Relaxed surfaces of Ba3WO6 (Fm-3m)

Miller indices refer to the conventional cell with roughly a = 8.8 Å. A slab's termination, or an adsorbate's site, needn't be the most stable one. Unless it was free, the lattice is the bulk crystal's, which may come from another functional.

A (311) slab (12 Ba, 24 O and 4 W atoms), relaxed in r2SCAN with the first 15 atoms held:
40
Lattice="6.2593 0 0 -3.1297 10.38 0 0 0 26.3876" pbc="T T F"
Ba 3.13 4.718 11.236
O 0 1.069 11.638
Ba 3.13 0.944 11.903
O -1.358 6.321 11.992
O 1.358 6.321 11.992
W 0 7.549 12.571
O -1.358 8.777 13.15
O 1.358 8.777 13.15
Ba 0 3.775 13.238
O 3.13 3.65 13.503
Ba 0 0 13.905
O 0 6.73 14.307
Ba 3.13 6.605 14.572
O 1.772 1.603 14.661
O 4.487 1.603 14.661
O 0 2.719 8.239
Ba 3.13 2.896 8.284
Ba 0 9.338 8.55
O 3.13 5.183 8.679
O 1.397 0.463 9.334
O 4.862 0.463 9.334
Ba 0 5.09 9.54
W 0 1.704 9.831
O 1.382 2.972 10.444
O 4.877 2.972 10.444
O 0 8.344 10.684
Ba 3.13 8.517 11.079
W 3.13 2.971 15.345
O 1.694 4.178 15.668
O 4.565 4.178 15.668
O 3.13 8.747 15.707
Ba 0 9.902 16.235
O 3.13 2.14 16.962
Ba 0 5.855 16.981
Ba 0 1.862 17.122
W 3.13 8.718 17.51
O -1.773 7.477 17.731
O 1.773 7.477 17.731
O -1.889 10.122 17.818
O 1.889 10.122 17.818

A (111) slab (18 Ba, 36 O and 6 W atoms), relaxed in r2SCAN with the first 22 atoms held:
60
Lattice="6.2593 0 0 0 10.8415 0 0 0 31.1322" pbc="T T F"
Ba 0 3.614 13.011
Ba 3.13 9.035 13.011
Ba 3.13 1.807 14.288
Ba 0 7.228 14.288
O 0 1.568 14.458
O 1.772 4.637 14.458
O 4.487 4.637 14.458
O 3.13 6.988 14.458
O 1.358 10.058 14.458
O 4.902 10.058 14.458
W 0 0 15.566
W 3.13 5.421 15.566
O 1.358 0.784 16.675
O 4.902 0.784 16.675
O 3.13 3.853 16.675
O 1.772 6.205 16.675
O 4.487 6.205 16.675
O 0 9.274 16.675
Ba 0 3.614 16.844
Ba 3.13 9.035 16.844
Ba 3.13 1.807 18.121
Ba 0 7.228 18.121
Ba 0 0.054 8.188
O 3.13 2.502 8.658
O 0 8.572 8.974
Ba 0 4.056 9.348
Ba 3.13 8.872 9.516
O 1.39 6.244 9.662
O 4.87 6.244 9.662
O 1.735 0.45 9.78
O 4.525 0.45 9.78
W 3.13 1.797 10.325
W 0 7.281 10.41
O 1.774 3.006 11.015
O 4.486 3.006 11.015
O 1.339 8.374 11.351
O 4.92 8.374 11.351
Ba 3.13 5.382 11.612
O 0 6.04 11.946
Ba 0 10.748 11.897
O 3.13 0.79 12.051
O 3.13 10.052 19.081
Ba 0 0.094 19.235
O 0 4.802 19.186
Ba 3.13 5.46 19.521
O 1.339 2.467 19.781
O 4.92 2.467 19.781
O 1.774 7.835 20.117
O 4.486 7.835 20.117
W 0 3.561 20.722
W 3.13 9.045 20.807
O 1.735 10.391 21.353
O 4.525 10.391 21.353
O 1.39 4.597 21.47
O 4.87 4.597 21.47
Ba 3.13 1.97 21.616
Ba 0 6.785 21.784
O 0 2.27 22.158
O 3.13 8.34 22.474
Ba 0 10.787 22.945

A (210) slab (18 Ba, 36 O and 6 W atoms), relaxed in r2SCAN with the first 24 atoms held:
60
Lattice="8.8521 0 0 -4.426 9.8969 0 0 0 27.6763" pbc="T T F"
O 4.426 1.717 11.728
Ba -2.213 6.928 11.859
Ba 2.213 6.928 11.859
O 0 2.242 11.99
O 0 9.038 12.586
W 0 3.959 12.848
O 1.92 3.959 12.848
Ba 4.426 3.959 12.848
O 6.932 3.959 12.848
O 4.426 8.776 13.111
O 0 5.676 13.707
Ba 2.213 0.99 13.838
Ba 6.639 0.99 13.838
O 4.426 6.2 13.969
O 0 3.1 14.566
O -2.506 7.918 14.828
Ba 0 7.918 14.828
O 2.506 7.918 14.828
W 4.426 7.918 14.828
O 4.426 2.838 15.09
O 4.426 9.635 15.686
Ba -2.213 4.948 15.818
Ba 2.213 4.948 15.818
O 4.426 0.262 15.949
O 5.005 5.975 7.751
Ba 1.839 9.538 8.051
O 2.421 4.671 8.486
O 7.899 1.173 8.719
Ba 0.236 5.921 8.777
W 3.855 5.748 9.042
O 2.522 7.161 9.017
O 4.383 0.88 9.227
O -0.244 8.091 10.041
Ba 2.358 2.603 10.098
O 4.441 4.294 10.058
Ba 6.6 2.633 10.266
O 4.506 6.801 10.531
Ba 4.43 9.577 10.526
W -0.094 9.804 10.864
O 1.85 9.752 10.902
O -0.029 4.895 11.05
O 2.437 0.075 11.12
O 6.415 1.904 16.556
O 4.455 6.981 16.627
O 2.576 2.124 16.775
W 4.52 2.072 16.813
O -0.08 5.075 17.145
Ba -0.004 2.299 17.151
Ba -2.174 9.243 17.41
O 4.67 3.785 17.635
O -0.015 7.582 17.619
Ba 2.068 9.274 17.578
O 4.469 1.099 18.449
W 0.571 6.129 18.635
O 1.904 4.715 18.659
Ba 4.19 5.955 18.899
O 0.953 0.807 18.957
O 2.005 7.205 19.19
Ba 2.587 2.338 19.626
O -0.579 5.901 19.926

A (100) slab (18 Ba, 36 O and 6 W atoms), relaxed in r2SCAN with the first 24 atoms held:
60
Lattice="8.8521 0 0 0 8.8521 0 0 0 29.0781" pbc="T T F"
Ba 2.213 2.213 12.326
Ba 6.639 2.213 12.326
Ba 2.213 6.639 12.326
Ba 6.639 6.639 12.326
O 4.426 0 12.619
O 0 4.426 12.619
Ba 0 0 14.539
O 2.506 0 14.539
W 4.426 0 14.539
O 6.346 0 14.539
O 4.426 1.92 14.539
O 0 2.506 14.539
W 0 4.426 14.539
O 1.92 4.426 14.539
Ba 4.426 4.426 14.539
O 6.932 4.426 14.539
O 0 6.346 14.539
O 4.426 6.932 14.539
O 4.426 0 16.459
O 0 4.426 16.459
Ba 2.213 2.213 16.752
Ba 6.639 2.213 16.752
Ba 2.213 6.639 16.752
Ba 6.639 6.639 16.752
O 0.193 0 8.388
O 4.233 4.426 8.388
Ba 2.213 2.213 8.559
Ba 2.213 6.639 8.559
O 2.266 0 9.865
O 2.16 4.426 9.865
Ba 4.756 0 10.098
Ba 8.522 4.426 10.098
W 0.157 0 10.224
W 4.269 4.426 10.224
O 0.266 1.943 10.279
O 4.16 2.483 10.279
O 4.16 6.369 10.279
O 0.266 6.909 10.279
O 7.207 0 10.777
O 6.071 4.426 10.777
O 0.748 0 12.04
O 3.678 4.426 12.04
O 0.748 0 17.038
O 3.678 4.426 17.038
O 7.207 0 18.301
O 6.071 4.426 18.301
O 0.266 1.943 18.799
O 4.16 2.483 18.799
O 4.16 6.369 18.799
O 0.266 6.909 18.799
W 0.157 0 18.854
W 4.269 4.426 18.854
Ba 4.756 0 18.98
Ba 8.522 4.426 18.98
O 2.266 0 19.214
O 2.16 4.426 19.214
Ba 2.213 2.213 20.519
Ba 2.213 6.639 20.519
O 0.193 0 20.69
O 4.233 4.426 20.69
